Relaxed surfaces of CaAgAs (P-62m)

Miller indices refer to the conventional cell with roughly a = 7.2 Å, c = 4.3 Å. A slab's termination, or an adsorbate's site, needn't be the most stable one. Unless it was free, the lattice is the bulk crystal's, which may come from another functional.

A (11-21) slab (12 Ag, 12 As and 12 Ca atoms), relaxed in r2SCAN with the first 18 atoms held:
36
Lattice="8.3802 0 0 -0.9125 8.3303 0 0 0 24.6659" pbc="T T F"
Ag 0.318 0.354 10.267
As 2.185 2.437 10.266
Ca 5.649 6.302 10.746
Ag 4.827 3.046 10.955
Ag 2.503 5.13 10.955
Ca 3.464 0.004 11.404
Ca -0.373 3.444 11.404
As 6.375 0.879 11.644
As 0.18 6.433 11.644
Ag 2.503 2.792 13.023
As 4.37 4.875 13.022
Ca 0.367 0.409 13.502
Ag 7.012 5.484 13.71
Ag 4.688 7.568 13.71
Ca 5.649 2.442 14.16
Ca 1.812 5.881 14.16
As 3.278 0.54 14.4
As 0.18 3.317 14.4
As 7.444 8.303 7.547
Ag 5.711 6.371 7.745
Ca 3.575 3.989 8.153
Ag 2.494 0.496 8.342
Ag 0.222 2.533 8.342
Ca 5.869 0.979 8.664
As 6.388 3.955 8.736
Ca 0.334 5.94 8.664
As 3.236 6.78 8.736
As 6.507 7.258 15.789
Ag 4.625 5.159 16.104
Ag 7.631 1.527 16.292
Ca 2.605 2.906 16.307
Ag 0.687 7.752 16.292
Ca 7.731 4.796 16.927
Ca 3.926 8.207 16.927
As 5.478 2.808 17.154
As 2.194 5.751 17.154

A (10-10) slab (18 Ag, 18 As and 18 Ca atoms), relaxed in r2SCAN:
54
Lattice="7.2053 0 0 0 8.5583 0 0 0 33.7399" pbc="T T F"
As 0.16 8.528 7.404
Ca 3.031 0.067 7.614
Ag 5.567 6.836 7.917
Ag 0.952 6.691 9.133
Ag 0.919 1.756 9.183
As 3.585 6.371 9.526
As 3.557 2.111 9.614
Ca 5.594 4.202 9.999
Ca 5.688 0.1 10.147
Ca 2.109 4.238 11.093
Ca 2.15 8.536 11.253
As 7.194 6.357 11.638
As 7.169 2.171 11.691
Ag 4.501 6.401 12.144
Ag 4.452 2.141 12.215
As 3.578 4.284 13.739
Ca 6.559 4.273 13.741
Ag 1.778 6.381 13.734
Ca 6.574 8.533 13.743
Ag 1.792 2.144 13.768
As 3.612 8.517 13.791
Ag 4.485 2.134 15.302
Ag 4.494 6.392 15.323
As 7.189 2.121 15.821
As 7.193 6.403 15.829
Ca 2.096 4.266 16.335
Ca 2.097 8.537 16.332
Ca 5.7 4.257 17.408
Ca 5.699 8.546 17.405
As 3.59 2.124 17.911
As 3.586 6.4 17.919
Ag 0.891 2.113 18.417
Ag 0.883 6.414 18.438
As 0.009 4.238 19.949
As 7.18 0.005 20.001
Ag 5.38 2.102 20.006
Ca 2.972 4.254 19.997
Ag 5.395 6.423 19.972
Ca 2.956 8.552 19.999
Ag 0.849 6.42 21.525
Ag 0.898 2.121 21.596
As 3.566 6.45 22.049
As 3.591 2.078 22.102
Ca 5.753 4.257 22.487
Ca 5.711 8.517 22.647
Ca 2.086 4.38 23.593
Ca 1.991 8.481 23.741
As 7.159 6.391 24.126
As 7.188 2.092 24.214
Ag 4.555 2.412 24.606
Ag 4.522 6.035 24.557
Ag 1.965 2.557 25.823
Ca 6.634 4.346 26.126
As 3.763 4.249 26.336

A (10-11) slab (18 Ag, 18 As and 18 Ca atoms), relaxed in r2SCAN with the first 20 atoms held:
54
Lattice="8.3802 0 0 2.185 13.011 0 0 0 25.6071" pbc="T T F"
Ag 7.15 5.398 11.039
Ag 4.052 11.904 11.039
Ca 4.743 0.611 11.346
Ca 1.646 7.116 11.346
Ag 7.923 0.78 11.922
Ag 4.825 7.286 11.922
As 6.375 3.035 12.215
As 3.278 9.541 12.215
As 2.185 1.04 12.804
Ca 0.906 3.727 12.804
As 7.468 7.546 12.804
Ca 6.189 10.232 12.804
As 3.278 5.551 13.392
As 8.56 12.056 13.392
Ag 4.052 2.928 13.685
Ag 9.335 9.433 13.685
Ca 6.189 5.289 14.261
Ca 3.091 11.795 14.261
Ag 9.335 6.439 14.568
Ag 6.238 12.944 14.568
Ag 4.785 4.366 7.939
Ca 8.041 6.325 8.035
Ca 4.858 12.793 8.034
As 4.314 1.983 8.611
Ag 2.76 6.341 8.678
As 9.639 8.537 8.666
Ag 8.075 12.83 8.686
As 5.37 6.535 9.138
As 2.259 13.005 9.217
Ca 4.048 9.179 9.341
Ca 7.193 2.649 9.35
As 1.085 4.506 9.795
As 6.357 11.024 9.766
Ag 1.886 1.967 10.091
Ag 7.285 8.505 10.152
Ca 9.356 10.74 10.648
Ca 4.006 4.226 10.799
Ca 6.93 1.628 14.805
Ca 3.813 8.105 14.956
Ag 1.603 1.819 15.469
Ag 6.895 8.33 15.5
As 8.582 4.075 15.827
As 5.456 10.606 15.831
Ca 8.343 11.158 16.243
Ca 3.074 4.756 16.285
As 9.607 8.513 16.38
As 4.295 2.051 16.479
Ag 6.105 3.948 16.937
As 5.342 6.496 16.928
Ag 2.968 10.392 16.913
As 2.294 12.983 17.008
Ca 8.069 6.378 17.548
Ca 5.032 12.831 17.605
Ag 6.343 1.113 17.665

A (20-21) slab (30 Ag, 30 As and 30 Ca atoms), relaxed in r2SCAN with the first 28 atoms held:
90
Lattice="11.1875 0 0 -4.6405 13.6429 0 0 0 27.6252" pbc="T T F"
Ca 8.463 1.307 11.731
As -0.684 3.573 11.712
Ca 6.143 8.129 11.731
As -3.004 10.394 11.712
Ag 3.17 6.785 12.552
Ag 0.85 13.607 12.552
Ca -0.005 6.038 13.373
As 8.184 6.589 13.392
Ca -2.325 12.859 13.373
As 5.863 13.41 13.392
Ag 3.749 2.227 13.813
As 6.547 2.227 13.813
Ag 8.764 3.933 13.812
Ca 5.589 5.044 13.813
Ag 1.429 9.049 13.813
As 4.227 9.048 13.813
Ag 6.444 10.754 13.812
Ca 3.269 11.865 13.813
As 2.59 4.686 14.233
As 0.27 11.508 14.233
Ca 0.549 2.421 14.252
Ca -1.771 9.242 14.252
Ag 8.764 1.077 15.073
Ag 6.444 7.899 15.073
Ca 5.589 0.33 15.895
As 2.59 0.881 15.913
Ca 3.269 7.151 15.895
As 0.27 7.702 15.913
Ag 7.759 4.698 8.027
As 1.765 4.376 8.331
As -0.536 11.185 8.303
Ca 4.602 3.835 8.482
Ca 2.38 10.678 8.471
Ca -0.812 2.858 8.673
As 8.823 6.916 8.677
Ca -3.243 9.791 8.651
As -4.633 13.638 8.747
Ag 6.187 6.953 8.95
Ag 8.613 0.135 8.967
Ag 2.033 1.813 8.962
As 7.16 2.382 8.972
Ag -0.242 8.677 8.95
As 4.859 9.235 9.085
Ca 5.229 0.091 9.238
Ca 2.918 6.938 9.272
Ag -0.121 5.709 9.855
Ag -2.396 12.509 9.898
Ca 5.623 11.712 10.777
Ca 7.954 4.927 10.934
As 4.937 5.451 10.901
As 2.623 12.305 10.874
Ag 0.351 1.043 11.234
As 3.327 1.088 11.251
Ag 5.529 2.788 11.278
Ca 2.28 3.926 11.294
Ag -1.92 7.891 11.256
As 0.962 7.899 11.252
Ag 3.229 9.588 11.29
Ca -0.023 10.758 11.294
Ag 7.017 3.294 16.342
Ca 8.885 6.184 16.33
Ag 4.685 10.086 16.338
As 7.485 10.118 16.348
Ca 6.56 12.986 16.333
As 9.825 3.3 16.399
Ag 0.942 5.06 16.369
Ag -1.336 11.885 16.388
Ca 3.786 3.505 16.69
As 5.858 5.762 16.726
As 3.513 12.612 16.75
Ca 1.496 10.315 16.845
Ag -1.499 9.026 17.721
Ag 0.838 2.211 17.771
Ca 6.545 8.179 18.348
Ca 8.9 1.335 18.392
As 3.605 8.808 18.54
As 5.973 1.981 18.654
Ag -0.854 4.686 18.68
Ag 3.952 6.191 18.677
Ag -3.143 11.449 18.661
Ag 1.544 12.958 18.657
As 1.883 4.553 18.939
As -0.413 11.273 18.878
Ca 3.117 0.38 18.952
Ca 0.837 7.389 18.975
Ca 4.71 11.46 19.145
Ca 7.095 4.699 19.152
As -2.153 6.869 19.31
As -4.496 13.624 19.306
Ag 4.077 3.443 19.596

A (11-22) slab (18 Ag, 18 As and 18 Ca atoms), relaxed in r2SCAN with the first 22 atoms held:
54
Lattice="8.3802 0 0 0 12.4799 0 0 0 26.4968" pbc="T T F"
Ca 4.743 0 11.189
Ca 4.004 3.663 11.628
Ca 4.004 8.817 11.628
Ag 7.923 0 11.789
Ag 7.15 4.679 12.248
Ag 7.15 7.801 12.248
As 2.185 0 12.708
As 6.375 2.08 12.708
As 6.375 10.4 12.708
Ca 1.646 6.24 13.029
Ca 0.906 2.577 13.468
Ca 0.906 9.903 13.468
Ag 4.825 6.24 13.629
Ag 4.052 1.561 14.088
Ag 4.052 10.919 14.088
As 3.278 4.16 14.548
As 7.468 6.24 14.548
As 3.278 8.32 14.548
Ca 6.928 0 14.868
Ca 6.189 3.663 15.308
Ca 6.189 8.817 15.308
Ag 1.728 0 15.468
Ca 2.672 0 7.757
Ag 5.904 0 8.369
Ag 4.664 4.567 8.768
Ag 4.664 7.913 8.768
As 4.292 2.063 8.91
As 4.292 10.417 8.91
As 0.073 0 8.979
Ca 7.984 6.24 9.513
Ca 7.17 2.478 9.851
Ca 7.17 10.002 9.851
Ag 2.667 6.24 10.094
Ag 1.915 1.612 10.361
Ag 1.915 10.868 10.361
As 5.341 6.24 10.637
As 1.08 4.162 10.769
As 1.08 8.318 10.769
Ag 0.963 4.683 15.945
Ag 0.963 7.797 15.945
As 4.373 0 16.376
As 0.223 2.065 16.422
As 0.223 10.415 16.422
Ca 3.689 6.24 17.005
Ca 3.085 2.543 17.068
Ca 3.085 9.937 17.068
Ag 6.717 6.24 17.45
Ag 6.14 1.6 17.491
Ag 6.14 10.879 17.491
As 5.281 4.03 18.218
As 1.001 6.24 18.179
As 5.281 8.45 18.218
Ca 8.021 3.784 18.734
Ca 8.021 8.696 18.734
